Relaxed crystal structures

CuHgSI (Pna21), relaxed in r2SCAN:
{"group": "Pna2_1", "cell": {"a": 7.133, "b": 8.475, "c": 7.021}, "sites": [["Cu", "4a", 0.0789, 0.1426, 0], ["Hg", "4a", 0.0278, 0.5378, 0.12], ["S", "4a", 0.1149, 0.6582, 0.4174], ["I", "4a", 0.0842, 0.1223, 0.3848]]}

LiInSe2 (Pna21), relaxed in r2SCAN:
{"group": "Pna2_1", "cell": {"a": 7.261, "b": 8.48, "c": 6.864}, "sites": [["Li", "4a", 0.0868, 0.1235, 0], ["In", "4a", 0.0789, 0.6256, 0.0015], ["Se", "4a", 0.0806, 0.6296, 0.3809], ["Se", "4a", 0.0842, 0.1221, 0.3737]]}
